Relaxed structures: GaSb/In0.8125Al0.0625Ga0.125As on InAs(001)

Each layer is strained to the substrate's lattice, and an alloy is one quasirandom cell.

Bulk In0.8125Al0.0625Ga0.125As, strained in its (001) plane (1 Al, 16 As, 2 Ga and 13 In atoms), relaxed in r2SCAN+rVV10:
32
Lattice="8.6069 0 0 0 8.6069 0 0 0 11.8243" pbc="T T T"
In 4.342 0.03 0.738
In 8.565 0.039 0.739
Ga 4.346 4.263 0.74
In 8.573 4.268 0.741
As 2.254 4.287 2.102
As 2.15 0.005 2.187
As 6.36 4.204 2.221
As 6.453 0.099 2.307
In 2.168 2.168 3.663
Al 6.434 2.167 3.665
In 2.171 6.431 3.666
In 6.438 6.436 3.671
As 4.404 2.151 5.081
As 8.503 2.165 5.05
As 8.598 6.449 5.172
As 4.314 6.457 5.203
In 8.568 4.266 6.643
In 4.338 0.042 6.659
In 8.566 0.044 6.652
In 4.341 4.264 6.65
As 2.158 0.009 8.131
As 2.15 4.294 8.099
As 6.441 0.105 8.248
As 6.455 4.206 8.217
In 2.169 2.169 9.63
Ga 6.435 2.177 9.641
In 2.176 6.436 9.636
In 6.438 6.441 9.64
As 8.508 2.155 11
As 4.398 2.246 11.087
As 8.602 6.457 11.114
As 4.319 6.352 11.199

A superlattice of the two layers (2 Al, 24 As, 27 Ga, 19 In and 24 Sb atoms), relaxed in r2SCAN:
96
Lattice="8.6069 0 0 0 8.6069 0 0 0 36.1395" pbc="T T T"
Ga 8.591 0.012 0.725
Ga 4.318 0.013 0.765
Ga 4.319 4.292 0.777
Ga 8.592 4.292 0.757
Sb 2.142 0.022 2.262
Sb 2.147 4.283 2.277
Sb 6.461 4.306 2.314
Sb 6.464 8.605 2.298
Ga 2.148 2.149 3.824
Ga 6.46 2.149 3.829
Ga 2.147 6.458 3.787
Ga 6.46 6.459 3.83
Sb 4.294 6.458 5.343
Sb 4.302 2.15 5.355
Sb 0.002 2.151 5.361
Sb 0.01 6.457 5.35
Ga 0.003 4.306 6.887
Ga 4.301 4.306 6.885
Ga 0.003 8.605 6.887
Ga 4.301 8.605 6.885
Sb 2.152 0 8.421
Sb 2.151 4.303 8.425
Sb 6.457 4.305 8.421
Sb 6.456 8.605 8.417
Ga 2.15 2.149 9.958
Ga 6.458 2.149 9.957
Ga 2.15 6.458 9.955
Ga 6.458 6.458 9.955
Sb 0.003 2.143 11.5
Sb 4.302 2.149 11.486
Sb 0.001 6.463 11.494
Sb 4.303 6.457 11.479
Ga 0.002 4.306 13.017
Ga 4.302 4.307 13.009
Ga 4.302 8.602 13.019
Ga 0.003 8.603 13.055
Sb 2.156 4.314 14.545
Sb 6.451 4.307 14.532
Sb 2.176 8.595 14.584
Sb 6.433 8.602 14.571
Ga 2.178 2.17 16.081
Ga 6.43 2.17 16.077
Ga 2.179 6.434 16.129
Ga 6.431 6.435 16.094
Sb 0 2.153 17.547
Sb 4.305 2.236 17.644
Sb 8.589 6.454 17.59
Sb 4.326 6.362 17.688
In 4.327 0.014 19.321
In 8.579 0.02 19.319
Ga 4.329 4.279 19.316
In 8.584 4.284 19.318
As 2.251 4.31 20.701
As 6.358 4.202 20.786
As 2.149 8.594 20.79
As 6.453 0.1 20.876
In 2.166 2.169 22.244
Al 6.434 2.167 22.244
In 2.171 6.432 22.286
In 6.438 6.436 22.255
As 8.501 2.167 23.634
As 4.405 2.152 23.663
As 8.588 6.448 23.77
As 4.323 6.457 23.802
In 8.562 0.047 25.244
In 4.343 4.26 25.246
In 8.564 4.263 25.237
In 4.341 0.046 25.253
As 2.157 0.008 26.724
As 2.149 4.294 26.695
As 6.441 0.106 26.843
As 6.455 4.207 26.815
In 2.167 2.168 28.227
Ga 6.435 2.176 28.235
In 2.174 6.436 28.237
In 6.439 6.443 28.24
As 8.504 2.154 29.6
As 4.401 2.243 29.682
As 8.6 6.459 29.722
As 4.32 6.356 29.802
In 4.345 0.035 31.171
In 8.561 0.045 31.173
Ga 4.35 4.26 31.161
In 8.57 4.265 31.17
As 2.258 4.275 32.519
As 2.151 0.019 32.615
As 6.357 4.198 32.657
As 6.451 0.105 32.755
In 2.172 2.174 34.108
Al 6.432 2.173 34.12
In 2.175 6.426 34.06
In 6.435 6.431 34.104
As 8.51 2.178 35.517
As 4.399 2.157 35.564
As 0.011 6.435 35.586
As 4.294 6.452 35.632
